Relaxed structures: P63/mmc NiSb(10-11) on Fddd TiGe2(111)

4 cells of NiSb(10-11) on 4 of TiGe2(111), with [1-210] along [2-1-1]; the film is strained by +1.5% and −0.3% in the plane and −0.3% along its normal. The learned potential PET-MAD placed the film on the substrate, for up to three pairs of terminations. DFT then relaxed up to 6 Å on each side of the interface, with the rest of the substrate held and the rest of the film rigid, and the same atoms of each slab alone.

The interface (48 Ge, 40 Ni, 40 Sb and 24 Ti atoms), relaxed in r2SCAN+rVV10:
152
Lattice="6.2376 4.8769 0 -7.4165 9.7539 0 0 0 38.4" pbc="T T F"
Ge 1.297 2.634 6.833
Ge -2.411 7.51 6.833
Ge 2.562 7.51 6.833
Ge -1.147 12.387 6.833
Ge -0.976 5.349 7.474
Ge 3.997 5.349 7.474
Ge -4.684 10.226 7.474
Ge 0.288 10.226 7.474
Ti -1.128 2.826 7.898
Ti -4.837 7.703 7.898
Ti 0.136 7.703 7.898
Ti -3.572 12.58 7.898
Ti -3.58 4.829 8.785
Ti 1.393 4.829 8.785
Ti -7.288 9.706 8.785
Ti -2.315 9.706 8.785
Ge 1.385 2.206 9.281
Ge -2.323 7.083 9.281
Ge 2.65 7.083 9.281
Ge -1.058 11.96 9.281
Ge -1.131 4.207 10.086
Ge 3.841 4.207 10.086
Ge -4.84 9.084 10.086
Ge 0.133 9.084 10.086
Ge -1.107 1.59 10.435
Ge -4.816 6.467 10.435
Ge 0.157 6.467 10.435
Ge -3.551 11.344 10.435
Ge 1.351 3.561 11.449
Ge -2.357 8.438 11.449
Ge 2.616 8.438 11.449
Ge -1.092 13.315 11.449
Ti -2.367 5.823 11.732
Ti 2.606 5.823 11.732
Ti -6.075 10.7 11.732
Ti -1.102 10.7 11.732
Ti -1.128 2.875 12.688
Ti -4.88 7.796 12.697
Ti 0.099 7.785 12.738
Ti -3.6 12.653 12.695
Ge 0.051 5.221 13.085
Ge 5.03 5.204 13.114
Ge -3.647 10.082 13.105
Ge 1.292 10.103 13.087
Ge 2.484 7.031 14.002
Ge -2.464 7.117 13.969
Ge -1.174 11.916 14.034
Ge 1.256 2.186 14.053
Ge -2.478 4.39 14.222
Ge 2.559 4.418 14.368
Ge -6.103 9.326 14.45
Ge -1.179 9.313 14.478
Ge -4.994 6.592 15.363
Ge -3.674 11.448 15.38
Ti -0.116 3.916 15.483
Ge 0.036 6.477 15.55
Ti 1.256 8.746 15.527
Ti -2.311 13.674 15.504
Ge 5.038 6.452 15.572
Ti -3.656 8.806 15.63
Ti -2.535 5.78 16.289
Ti 2.562 5.73 16.527
Ti -6.152 10.726 16.622
Ge 3.396 8.055 16.844
Ti -1.108 10.564 16.801
Ge -1.483 7.951 17.188
Ge 1.32 3.57 17.441
Ge 3.85 3.45 17.539
Ge -0.365 13.059 17.467
Ge 1.52 10.296 17.667
Ge -3.746 10.21 17.883
Ge -1.122 4.545 17.992
Ni 5.509 4.824 18.576
Ni 0.209 8.659 18.67
Ni -2.733 6.207 18.789
Ni 2.45 2.22 18.891
Sb 4.112 6.724 19.613
Sb -1.172 10.42 19.821
Sb -4.21 7.922 19.912
Ni -0.528 12.887 19.984
Sb 1.087 4.288 20.079
Ni 1.606 6.835 20.137
Ni -1.5 4.351 20.228
Sb 1.003 0.787 20.278
Sb -0.914 7.023 20.333
Ni -3.717 10.402 20.265
Sb 2.137 9.341 20.368
Sb -3.108 13.015 20.387
Ni 2.952 5.161 21.548
Ni 0.715 11.214 21.516
Ni -0.273 2.651 21.556
Ni -2.349 8.809 21.558
Sb 1.521 6.986 22.723
Sb -0.644 13.061 22.701
Sb -1.639 4.551 22.758
Sb -3.786 10.646 22.776
Ni 1.045 0.983 22.927
Ni -1.073 7.108 22.941
Ni 4.186 3.458 22.985
Ni 2.015 9.546 22.968
Sb -3.674 7.22 23.129
Sb 1.607 3.538 23.169
Sb 4.711 6.007 23.16
Sb -0.543 9.657 23.169
Ni 0.21 5.395 24.357
Ni 3.329 7.834 24.357
Ni -5.057 9.053 24.357
Ni -1.938 11.491 24.357
Sb 0.96 1.148 25.537
Sb 4.079 3.586 25.537
Sb -1.189 7.244 25.537
Sb 1.93 9.682 25.537
Ni 1.496 3.704 25.765
Ni 4.615 6.142 25.765
Ni -3.771 7.362 25.765
Ni -0.653 9.8 25.765
Sb -1.085 3.822 25.992
Sb 2.033 6.261 25.992
Sb -3.234 9.918 25.992
Sb -0.115 12.357 25.992
Ni -2.484 5.673 27.144
Ni 0.635 8.111 27.144
Ni -4.633 11.769 27.144
Ni -1.514 14.207 27.144
Sb 1.397 3.852 28.389
Sb 4.516 6.291 28.389
Sb -3.87 7.51 28.389
Sb -0.751 9.949 28.389
Ni -1.2 3.989 28.579
Ni 1.919 6.428 28.579
Ni -3.348 10.086 28.579
Ni -0.229 12.524 28.579
Sb -0.651 6.527 28.747
Sb 2.468 8.965 28.747
Sb -5.919 10.184 28.747
Sb -2.8 12.623 28.747
Ni 0.089 2.299 29.978
Ni 3.207 4.737 29.978
Ni -2.06 8.395 29.978
Ni 1.059 10.834 29.978
Sb -1.311 4.189 31.197
Sb 1.808 6.628 31.197
Ni -0.716 6.65 31.183
Ni 2.403 9.089 31.183
Ni -5.984 10.308 31.183
Sb -3.459 10.286 31.197
Ni -2.865 12.747 31.183
Sb -0.341 12.724 31.197
Sb 2.002 3.046 31.628
Sb 5.121 5.485 31.628
Sb -3.266 6.704 31.628
Sb -0.147 9.142 31.628

The strained slab of P63/mmc NiSb(10-11) alone (40 Ni and 40 Sb atoms), relaxed in r2SCAN+rVV10:
80
Lattice="6.2376 4.8769 0 -7.4165 9.7539 0 0 0 25.6" pbc="T T F"
Ni 2.339 2.516 6.534
Ni 5.458 4.954 6.534
Ni -2.928 6.173 6.534
Ni 0.19 8.612 6.534
Sb 0.96 4.384 7.255
Sb 4.079 6.822 7.255
Sb -4.307 8.041 7.255
Sb -1.188 10.48 7.255
Ni -1.557 4.403 7.713
Ni 1.562 6.842 7.713
Ni -3.706 10.5 7.713
Ni -0.587 12.938 7.713
Sb -0.999 6.917 7.77
Sb 2.12 9.355 7.77
Sb -6.267 10.574 7.77
Sb -3.148 13.013 7.77
Ni -0.257 2.701 8.983
Ni 2.862 5.14 8.983
Ni -2.406 8.798 8.983
Ni 0.713 11.236 8.983
Sb -1.632 4.532 10.207
Sb 1.487 6.971 10.207
Sb -3.78 10.628 10.207
Sb -0.662 13.067 10.207
Ni 1.049 0.998 10.36
Ni 4.167 3.436 10.36
Ni -1.1 7.094 10.36
Ni 2.019 9.532 10.36
Sb 1.575 3.563 10.559
Sb 4.694 6.002 10.559
Sb -3.693 7.221 10.559
Sb -0.574 9.659 10.559
Ni 0.19 5.403 11.784
Ni 3.309 7.841 11.784
Ni -5.078 9.06 11.784
Ni -1.959 11.499 11.784
Sb 0.939 1.155 12.963
Sb 4.058 3.593 12.963
Sb -1.21 7.251 12.963
Sb 1.909 9.69 12.963
Ni 1.476 3.711 13.192
Ni 4.594 6.15 13.192
Ni -3.792 7.369 13.192
Ni -0.673 9.807 13.192
Sb -1.106 3.83 13.419
Sb 2.013 6.268 13.419
Sb -3.255 9.926 13.419
Sb -0.136 12.364 13.419
Ni -2.504 5.68 14.571
Ni 0.615 8.119 14.571
Ni -4.653 11.777 14.571
Ni -1.534 14.215 14.571
Sb 1.377 3.86 15.816
Sb 4.496 6.298 15.816
Sb -3.891 7.518 15.816
Sb -0.772 9.956 15.816
Ni -1.22 3.997 16.006
Ni 1.899 6.435 16.006
Ni -3.369 10.093 16.006
Ni -0.25 12.531 16.006
Sb -0.672 6.534 16.174
Sb 2.447 8.972 16.174
Sb -5.939 10.192 16.174
Sb -2.821 12.63 16.174
Ni 0.068 2.306 17.405
Ni 3.187 4.745 17.405
Ni -2.081 8.402 17.405
Ni 1.038 10.841 17.405
Sb -1.331 4.197 18.624
Sb 1.788 6.635 18.624
Ni -0.736 6.658 18.61
Ni 2.382 9.096 18.61
Ni -6.004 10.316 18.61
Sb -3.48 10.293 18.624
Sb -0.361 12.731 18.624
Ni -2.885 12.754 18.61
Sb 1.981 3.053 19.055
Sb 5.1 5.492 19.055
Sb -3.286 6.711 19.055
Sb -0.167 9.15 19.055

The interface (48 Ge, 40 Ni, 40 Sb and 24 Ti atoms), relaxed in r2SCAN+rVV10:
152
Lattice="6.2376 4.8769 0 -7.4165 9.7539 0 0 0 38.4" pbc="T T F"
Ge 1.297 2.634 6.661
Ge -2.411 7.51 6.661
Ge 2.562 7.51 6.661
Ge -1.147 12.387 6.661
Ge -0.976 5.349 7.302
Ge 3.997 5.349 7.302
Ge -4.684 10.226 7.302
Ge 0.288 10.226 7.302
Ti -1.128 2.826 7.726
Ti -4.837 7.703 7.726
Ti 0.136 7.703 7.726
Ti -3.572 12.58 7.726
Ti -3.58 4.829 8.613
Ti 1.393 4.829 8.613
Ti -7.288 9.706 8.613
Ti -2.315 9.706 8.613
Ge 1.385 2.206 9.11
Ge -2.323 7.083 9.11
Ge 2.65 7.083 9.11
Ge -1.058 11.96 9.11
Ge -1.131 4.207 9.914
Ge 3.841 4.207 9.914
Ge -4.84 9.084 9.914
Ge 0.133 9.084 9.914
Ge -1.107 1.59 10.263
Ge -4.816 6.467 10.263
Ge 0.157 6.467 10.263
Ge -3.551 11.344 10.263
Ge 1.351 3.561 11.277
Ge -2.357 8.438 11.277
Ge 2.616 8.438 11.277
Ge -1.092 13.315 11.277
Ti -2.367 5.823 11.56
Ti 2.606 5.823 11.56
Ti -6.075 10.7 11.56
Ti -1.102 10.7 11.56
Ti -1.149 2.9 12.523
Ti -4.872 7.784 12.537
Ti 0.101 7.772 12.539
Ti -3.607 12.653 12.561
Ge 5.034 5.169 12.835
Ge 0.071 5.19 12.901
Ge -3.66 10.095 12.921
Ge 1.307 10.099 12.929
Ge -2.475 7.091 13.828
Ge 2.558 7.063 13.803
Ge 1.318 2.197 13.861
Ge -1.211 11.976 13.858
Ge -2.431 4.486 14.162
Ge 2.547 4.455 14.245
Ge -6.146 9.312 14.212
Ge -1.168 9.342 14.197
Ge -1.209 1.645 14.98
Ge 0.089 6.497 15.198
Ti 1.314 8.738 15.293
Ti -3.727 8.774 15.348
Ge -3.687 11.408 15.334
Ti -0.011 3.87 15.411
Ge -4.909 6.47 15.415
Ti 5.001 3.923 15.489
Ti -2.399 5.707 16.43
Ti -6.08 10.682 16.383
Ti -1.333 10.72 16.384
Ti 2.594 5.77 16.483
Ge -1.481 8.094 16.822
Ge 3.576 8.124 16.761
Ge -0.11 13.006 16.911
Ge 2.274 3.287 16.991
Ge 5.161 5.922 17.402
Ge 0.687 9.561 17.525
Ge 0.23 5.424 17.604
Ge -3.756 9.282 17.855
Sb -3.195 5.186 19.246
Sb -5.445 11.142 19.265
Sb -2.345 13.53 19.318
Ni 2.495 3.962 19.441
Sb -0.207 7.515 19.427
Ni -2.815 7.753 19.549
Ni -0.585 1.465 19.649
Sb 3.092 6.443 19.642
Sb -5.384 7.659 19.749
Ni 0.485 10.051 19.729
Sb -2.034 10.293 19.72
Sb -0.087 3.928 19.869
Ni 1.809 8.291 20.892
Ni -3.608 11.958 20.935
Ni -1.45 5.887 20.994
Ni -6.719 9.481 20.957
Sb 2.433 4.103 22.053
Sb -2.858 7.762 22.12
Sb -0.667 1.619 22.176
Sb 0.325 10.164 22.204
Ni -0.122 4.213 22.413
Ni 2.987 6.629 22.361
Ni -5.417 7.866 22.406
Ni -2.298 10.29 22.376
Sb -2.711 4.304 22.599
Sb 0.416 6.774 22.579
Sb -4.883 10.405 22.579
Sb -1.782 12.837 22.576
Ni 1.167 2.501 23.77
Ni 4.252 4.939 23.778
Ni -4.104 6.167 23.779
Ni -1 8.6 23.766
Sb -0.245 4.359 24.954
Sb 2.874 6.797 24.954
Sb -5.513 8.017 24.954
Sb -2.394 10.455 24.954
Ni -2.828 4.477 25.182
Ni 0.291 6.915 25.182
Ni -4.976 10.573 25.182
Ni -1.858 13.012 25.182
Sb -0.141 0.937 25.41
Sb 2.977 3.376 25.41
Sb -2.29 7.034 25.41
Sb 0.829 9.472 25.41
Ni -1.541 2.785 26.59
Ni 1.578 5.224 26.59
Ni -3.69 8.882 26.59
Ni -0.571 11.32 26.59
Sb -2.927 4.627 27.79
Sb 0.192 7.065 27.79
Sb -5.076 10.723 27.79
Sb -1.957 13.161 27.79
Ni -0.246 1.088 27.994
Ni 2.873 3.526 27.994
Ni -2.395 7.184 27.994
Ni 0.724 9.622 27.994
Sb 0.285 3.651 28.165
Sb 3.404 6.09 28.165
Sb -4.983 7.309 28.165
Sb -1.864 9.748 28.165
Ni -1.101 5.494 29.385
Ni 2.018 7.932 29.385
Ni -6.368 9.152 29.385
Ni -3.249 11.59 29.385
Sb -0.368 1.282 30.577
Sb 2.751 3.72 30.577
Sb -2.517 7.378 30.577
Sb 0.602 9.817 30.577
Ni 0.188 3.799 30.676
Ni 3.307 6.237 30.676
Ni -5.08 7.457 30.676
Ni -1.961 9.895 30.676
Sb -2.325 3.815 31.113
Sb 0.794 6.254 31.113
Sb -4.473 9.912 31.113
Sb -1.355 12.35 31.113
Ni 1.567 2.015 31.829
Ni 4.686 4.454 31.829
Ni -3.7 5.673 31.829
Ni -0.581 8.112 31.829

The strained slab of P63/mmc NiSb(10-11) alone (40 Ni and 40 Sb atoms), relaxed in r2SCAN+rVV10:
80
Lattice="6.2376 4.8769 0 -7.4165 9.7539 0 0 0 25.6" pbc="T T F"
Sb 1.872 1.502 6.547
Sb 4.991 3.941 6.547
Sb -3.396 5.16 6.547
Sb -0.277 7.598 6.547
Ni -0.661 1.54 6.996
Sb -0.063 3.999 6.964
Ni 2.457 3.979 6.995
Sb 3.056 6.438 6.964
Ni -2.81 7.636 6.995
Sb -5.331 7.657 6.965
Sb -2.212 10.095 6.964
Ni 0.309 10.075 6.996
Ni -1.442 5.856 8.159
Ni 1.677 8.294 8.159
Ni -6.71 9.514 8.159
Ni -3.591 11.952 8.159
Sb -0.686 1.613 9.437
Sb 2.433 4.052 9.437
Sb -2.835 7.71 9.437
Sb 0.284 10.148 9.437
Ni -0.147 4.163 9.591
Ni 2.972 6.601 9.591
Ni -5.415 7.821 9.592
Ni -2.296 10.259 9.591
Sb -2.744 4.298 9.757
Sb 0.375 6.737 9.757
Sb -4.893 10.394 9.757
Sb -1.774 12.833 9.757
Ni 1.147 2.464 11.04
Ni 4.266 4.902 11.04
Ni -4.12 6.121 11.04
Ni -1.001 8.56 11.04
Sb -0.258 4.327 12.181
Sb 2.861 6.765 12.181
Sb -5.526 7.985 12.181
Sb -2.407 10.423 12.181
Ni -2.84 4.445 12.41
Ni 0.279 6.883 12.41
Ni -4.989 10.541 12.41
Ni -1.87 12.98 12.41
Sb -0.154 0.905 12.637
Sb 2.965 3.344 12.637
Sb -2.303 7.002 12.637
Sb 0.816 9.44 12.637
Ni -1.554 2.753 13.818
Ni 1.565 5.192 13.818
Ni -3.703 8.85 13.818
Ni -0.584 11.288 13.818
Sb -2.94 4.595 15.017
Sb 0.179 7.033 15.017
Sb -5.089 10.691 15.017
Sb -1.97 13.129 15.017
Ni -0.258 1.056 15.221
Ni 2.86 3.494 15.221
Ni -2.407 7.152 15.221
Ni 0.711 9.59 15.221
Sb 0.272 3.619 15.393
Sb 3.391 6.058 15.393
Sb -4.996 7.277 15.393
Sb -1.877 9.716 15.393
Ni -1.113 5.462 16.612
Ni 2.006 7.9 16.612
Ni -6.381 9.12 16.612
Ni -3.262 11.558 16.612
Sb -0.381 1.25 17.805
Sb 2.738 3.688 17.805
Sb -2.53 7.346 17.805
Sb 0.589 9.785 17.805
Ni 0.175 3.767 17.904
Ni 3.294 6.205 17.904
Ni -5.092 7.425 17.904
Ni -1.973 9.863 17.904
Sb -2.337 3.783 18.341
Sb 0.781 6.222 18.341
Sb -4.486 9.88 18.341
Sb -1.368 12.318 18.341
Ni 1.555 1.983 19.057
Ni 4.673 4.422 19.057
Ni -3.713 5.641 19.057
Ni -0.594 8.08 19.057
